Relaxed crystal structures

ErSc3O6 (Ia-3), relaxed in r2SCAN:
{"group": "Ia-3", "cell": {"a": 9.993}, "sites": [["Er", "8b", 0.25, 0.25, 0.25], ["Sc", "24d", 0.9685, 0, 0.25], ["O", "48e", 0.3971, 0.149, 0.3818]]}

ErSc3O6 (R3), relaxed in r2SCAN:
{"group": "R3", "cell": {"a": 5.422, "c": 14.35}, "sites": [["Er", "3a", 0, 0, 0.357], ["Sc", "3a", 0, 0, 0.1412], ["Sc", "3a", 0, 0, 0.6381], ["Sc", "3a", 0, 0, 0.8498], ["O", "9b", 0.3011, -0.0062, 0.2423], ["O", "9b", 0.6975, 0.9745, 0.7445]]}

ErScO3 (R-3), relaxed in r2SCAN:
{"group": "R-3", "cell": {"a": 5.503, "c": 14.604}, "sites": [["Er", "6c", 0, 0, 0.3613], ["Sc", "6c", 0, 0, 0.1471], ["O", "18f", 0.3044, 0.0174, 0.2475]]}

ErSc3O6 (Ibca), relaxed in r2SCAN:
{"group": "Ibca", "cell": {"a": 10.021, "b": 9.998, "c": 9.969}, "sites": [["Er", "8c", 0.9663, 0, 0.25], ["Sc", "8b", 0.25, 0.25, 0.25], ["Sc", "8d", 0.25, 0.9614, 0], ["Sc", "8e", 0, 0.25, 0.9659], ["O", "16f", 0.3885, 0.1601, 0.383], ["O", "16f", 0.3759, 0.3867, 0.1508], ["O", "16f", 0.1547, 0.3807, 0.3955]]}

ErSc3O6 (Ibca), relaxed in PBEsol:
{"group": "Ibca", "cell": {"a": 9.975, "b": 9.954, "c": 9.926}, "sites": [["Er", "8c", 0.966, 0, 0.25], ["Sc", "8b", 0.25, 0.25, 0.25], ["Sc", "8d", 0.25, 0.9611, 0], ["Sc", "8e", 0, 0.25, 0.9654], ["O", "16f", 0.3884, 0.16, 0.383], ["O", "16f", 0.3759, 0.3867, 0.1506], ["O", "16f", 0.1547, 0.3805, 0.3955]]}

ErSc3O6 (I212121), relaxed in r2SCAN:
{"group": "I2_12_12_1", "cell": {"a": 9.99, "b": 10.006, "c": 9.983}, "sites": [["Er", "4a", 0.9633, 0, 0.25], ["Er", "4b", 0.25, 0.9663, 0], ["Sc", "4a", 0.4683, 0, 0.25], ["Sc", "4b", 0.25, 0.4619, 0], ["Sc", "4c", 0, 0.25, 0.9619], ["Sc", "4c", 0, 0.25, 0.4653], ["Sc", "8d", 0.2556, 0.2534, 0.2519], ["O", "8d", 0.3981, 0.1536, 0.3793], ["O", "8d", 0.3805, 0.3939, 0.1541], ["O", "8d", 0.1562, 0.3805, 0.3961], ["O", "8d", 0.6148, 0.8393, 0.6149], ["O", "8d", 0.6214, 0.6189, 0.8428], ["O", "8d", 0.8509, 0.624, 0.6143]]}

ErSc3O6 (I212121), no spin, relaxed in r2SCAN:
{"group": "I2_12_12_1", "cell": {"a": 9.998, "b": 10.012, "c": 9.976}, "sites": [["Er", "4a", 0.9694, 0, 0.25], ["Er", "4b", 0.25, 0.4636, 0], ["Sc", "4a", 0.4625, 0, 0.25], ["Sc", "4b", 0.25, 0.9649, 0], ["Sc", "4c", 0, 0.25, 0.9599], ["Sc", "4c", 0, 0.25, 0.468], ["Sc", "8d", 0.252, 0.2461, 0.2522], ["O", "8d", 0.3933, 0.1523, 0.3808], ["O", "8d", 0.3847, 0.3861, 0.1617], ["O", "8d", 0.151, 0.3737, 0.3916], ["O", "8d", 0.6096, 0.8372, 0.6176], ["O", "8d", 0.6259, 0.6105, 0.8512], ["O", "8d", 0.8457, 0.6175, 0.6095]]}

ErScO3 (R3c), no spin, relaxed in r2SCAN:
{"group": "R3c", "cell": {"a": 5.517, "c": 14.379}, "sites": [["Er", "6a", 0, 0, 0.289], ["Sc", "6a", 0, 0, 0.006], ["O", "18b", 0.0546, 0.3578, 0.0706]]}

ErSc3O6 (Pc), no spin, relaxed in r2SCAN:
{"group": "Pc", "cell": {"a": 7.892, "b": 5.418, "c": 5.707, "beta": 94.07}, "sites": [["Er", "2a", 0.29, 0.7505, 0.42], ["Sc", "2a", 0.7925, 0.2495, 0.9091], ["Sc", "2a", -0.0022, 0.7519, 0.9823], ["Sc", "2a", 0.5134, 0.2477, 0.49], ["O", "2a", 0.2469, 0.6294, 0.0327], ["O", "2a", 0.751, 0.0979, 0.5484], ["O", "2a", 0.9012, 0.5489, 0.6926], ["O", "2a", 0.4178, 0.0448, 0.2094], ["O", "2a", 0.0374, 0.0936, 0.8381], ["O", "2a", 0.5547, 0.589, 0.3402]]}

ErSc3O6 (Pcca), relaxed in PBEsol:
{"group": "Pcca", "cell": {"a": 9.93, "b": 9.967, "c": 9.947}, "sites": [["Er", "4d", 0.25, 0, 0.9696], ["Er", "4c", 0, 0.964, 0.25], ["Sc", "4e", 0.25, 0.5, 0.5397], ["Sc", "4c", 0, 0.4632, 0.25], ["Sc", "8f", 0.9632, 0.2583, -0.0015], ["Sc", "8f", 0.2499, 0.2583, 0.2548], ["O", "8f", 0.3827, 0.1625, 0.3948], ["O", "8f", 0.1524, 0.397, 0.3843], ["O", "8f", 0.3897, 0.3852, 0.1567], ["O", "8f", 0.8812, 0.6524, 0.888], ["O", "8f", 0.6586, 0.8781, 0.8752], ["O", "8f", 0.8924, 0.8709, 0.6489]]}

ErSc3O6 (P-1), no spin, relaxed in r2SCAN:
{"group": "P-1", "cell": {"a": 8.661, "b": 8.653, "c": 8.594, "alpha": 109.21, "beta": 109.06, "gamma": 109.61}, "sites": [["Er", "2i", 0.2512, 0.22, 0.9654], ["Er", "2i", 0.9644, 0.2533, 0.2201], ["Sc", "2i", 0.2197, 0.9614, 0.2542], ["Sc", "2i", 0.7448, 0.2824, 0.5337], ["Sc", "2i", 0.5378, 0.7539, 0.2915], ["Sc", "2i", 0.2874, 0.5348, 0.7491], ["Sc", "1h", 0.5, 0.5, 0.5], ["Sc", "1d", 0.5, 0, 0], ["Sc", "1c", 0, 0.5, 0], ["Sc", "1b", 0, 0, 0.5], ["O", "2i", 0.5387, 0.7758, 0.5471], ["O", "2i", 0.5402, 0.526, 0.7642], ["O", "2i", 0.7623, 0.5348, 0.5284], ["O", "2i", 0.721, 0.9899, 0.9494], ["O", "2i", 0.9645, 0.7236, 0.9969], ["O", "2i", 0.9801, 0.9575, 0.7221], ["O", "2i", 0.7733, 0.7306, 0.2762], ["O", "2i", 0.2755, 0.7759, 0.7302], ["O", "2i", 0.7262, 0.2656, 0.7703], ["O", "2i", 0.9662, 0.5214, 0.2445], ["O", "2i", 0.2382, 0.9626, 0.513], ["O", "2i", 0.5185, 0.2424, 0.9658]]}

Er5Sc11O24 (P-1), relaxed in PBEsol:
{"group": "P-1", "cell": {"a": 8.653, "b": 8.666, "c": 8.66, "alpha": 109.4, "beta": 109.52, "gamma": 109.7}, "sites": [["Er", "2i", 0.2487, 0.2145, 0.9636], ["Er", "2i", 0.7544, 0.2831, 0.5339], ["Er", "1h", 0.5, 0.5, 0.5], ["Sc", "2i", 0.9594, 0.2491, 0.2103], ["Sc", "2i", 0.5381, 0.7535, 0.2872], ["Sc", "2i", 0.2152, 0.9634, 0.2491], ["Sc", "2i", 0.2834, 0.5341, 0.7536], ["Sc", "1d", 0.5, 0, 0], ["Sc", "1c", 0, 0.5, 0], ["Sc", "1b", 0, 0, 0.5], ["O", "2i", 0.5391, 0.7803, 0.5463], ["O", "2i", 0.7228, 0.9933, 0.9505], ["O", "2i", 0.7789, 0.7306, 0.2719], ["O", "2i", 0.9552, 0.5042, 0.2253], ["O", "2i", 0.5355, 0.5225, 0.7717], ["O", "2i", 0.2643, 0.7754, 0.7393], ["O", "2i", 0.2336, 0.9724, 0.5107], ["O", "2i", 0.9612, 0.7245, 0.9873], ["O", "2i", 0.7841, 0.5487, 0.5312], ["O", "2i", 0.5135, 0.2368, 0.9627], ["O", "2i", 0.9829, 0.9484, 0.7255], ["O", "2i", 0.7268, 0.2602, 0.7751]]}

Er5Sc11O24 (P-1), no spin, relaxed in r2SCAN:
{"group": "P-1", "cell": {"a": 8.691, "b": 8.704, "c": 8.699, "alpha": 109.39, "beta": 109.53, "gamma": 109.7}, "sites": [["Er", "2i", 0.2486, 0.215, 0.964], ["Er", "2i", 0.7543, 0.2827, 0.5334], ["Er", "1h", 0.5, 0.5, 0.5], ["Sc", "2i", 0.9596, 0.2491, 0.2107], ["Sc", "2i", 0.5377, 0.7534, 0.2868], ["Sc", "2i", 0.2156, 0.9637, 0.2491], ["Sc", "2i", 0.283, 0.5336, 0.7535], ["Sc", "1d", 0.5, 0, 0], ["Sc", "1c", 0, 0.5, 0], ["Sc", "1b", 0, 0, 0.5], ["O", "2i", 0.5394, 0.7804, 0.5466], ["O", "2i", 0.7228, 0.9933, 0.9504], ["O", "2i", 0.779, 0.7305, 0.2719], ["O", "2i", 0.955, 0.5043, 0.2253], ["O", "2i", 0.5358, 0.5228, 0.7717], ["O", "2i", 0.2644, 0.7757, 0.7392], ["O", "2i", 0.2335, 0.9721, 0.5107], ["O", "2i", 0.9609, 0.7244, 0.9872], ["O", "2i", 0.7843, 0.5487, 0.5314], ["O", "2i", 0.5133, 0.2369, 0.9625], ["O", "2i", 0.9831, 0.9485, 0.7259], ["O", "2i", 0.7267, 0.2602, 0.7749]]}

Er4Hf3O12 (P-1), relaxed in r2SCAN:
{"group": "P-1", "cell": {"a": 6.251, "b": 6.48, "c": 6.291, "alpha": 99.89, "beta": 99.62, "gamma": 98.49}, "sites": [["Hf", "1a", 0, 0, 0], ["Hf", "2i", 0.1513, 0.3308, 0.6034], ["Er", "2i", 0.6128, 0.1336, 0.3009], ["Er", "2i", 0.3047, 0.6109, 0.1348], ["O", "2i", 0.3151, 0.9407, 0.0677], ["O", "2i", 0.0809, 0.3047, 0.9153], ["O", "2i", 0.9758, 0.1171, 0.3222], ["O", "2i", 0.4122, 0.5665, 0.811], ["O", "2i", 0.8289, 0.4259, 0.5722], ["O", "2i", 0.5858, 0.8206, 0.4175]]}

ErSc3O6 (Cc), relaxed in PBEsol:
{"group": "Cc", "cell": {"a": 14.093, "b": 9.941, "c": 9.946, "beta": 135}, "sites": [["Er", "4a", 0, -0.0015, 0.035], ["Er", "4a", 0.0366, 0.7468, 0.7866], ["Sc", "4a", 0.001, 0.501, 0.4663], ["Sc", "4a", 0.4634, 0.7531, 0.7142], ["Sc", "4a", 0.7519, 0.7126, 0.7554], ["Sc", "4a", 0.2495, 0.2866, 0.2474], ["Sc", "4a", 0.7471, 0.0051, 0.4964], ["Sc", "4a", 0.2538, 0.002, 0.0057], ["O", "4a", 0.8438, 0.1378, 0.4571], ["O", "4a", 0.1588, 0.6262, 0.0547], ["O", "4a", 0.3479, 0.8672, 0.7393], ["O", "4a", 0.6626, 0.3689, 0.7704], ["O", "4a", 0.6123, 0.9103, 0.2278], ["O", "4a", 0.3872, 0.4005, 0.2628], ["O", "4a", 0.118, 0.0956, 0.4977], ["O", "4a", 0.8927, 0.5935, 0.0138], ["O", "4a", 0.6167, 0.1411, 0.4642], ["O", "4a", 0.3726, 0.6405, 0.0262], ["O", "4a", 0.1229, 0.8543, 0.2815], ["O", "4a", 0.8798, 0.3642, 0.2333]]}

ErScO3 (Pnma), relaxed in r2SCAN:
{"group": "Pbnm", "cell": {"a": 5.369, "b": 5.673, "c": 7.888}, "sites": [["Er", "4c", 0.9791, 0.0634, 0.25], ["Sc", "4b", 0.5, 0, 0], ["O", "4c", 0.1347, 0.4397, 0.25], ["O", "8d", 0.689, 0.3078, 0.0703]]}
